Relaxed crystal structures

Ca10InNb5O24 (P-1), relaxed in HSE06:
{"group": "P-1", "cell": {"a": 5.524, "b": 9.855, "c": 9.813, "alpha": 71.67, "beta": 89.91, "gamma": 90.05}, "sites": [["Ca", "1a", 0, 0, 0], ["Ca", "1f", 0.5, 0, 0.5], ["In", "1g", 0, 0.5, 0.5], ["Nb", "1e", 0.5, 0.5, 0], ["Nb", "2i", 0.0001, 0.2435, 0.2595], ["Nb", "2i", 0.5136, 0.2517, 0.7431], ["Ca", "2i", 0.9913, 0.406, 0.8479], ["Ca", "2i", 0.9773, 0.8909, 0.3376], ["Ca", "2i", 0.5177, 0.154, 0.0895], ["Ca", "2i", 0.5079, 0.6465, 0.6069], ["O", "2i", 0.1171, 0.1176, 0.1585], ["O", "2i", 0.3299, 0.0851, 0.858], ["O", "2i", 0.7874, 0.1936, 0.8697], ["O", "2i", 0.6218, 0.1655, 0.607], ["O", "2i", 0.823, 0.8475, 0.5729], ["O", "2i", 0.2895, 0.8615, 0.6931], ["O", "2i", 0.1009, 0.6067, 0.6548], ["O", "2i", 0.3133, 0.5694, 0.3658], ["O", "2i", 0.7901, 0.6754, 0.3634], ["O", "2i", 0.5913, 0.6338, 0.1059], ["O", "2i", 0.7898, 0.3793, 0.0749], ["O", "2i", 0.2956, 0.3828, 0.1653]]}
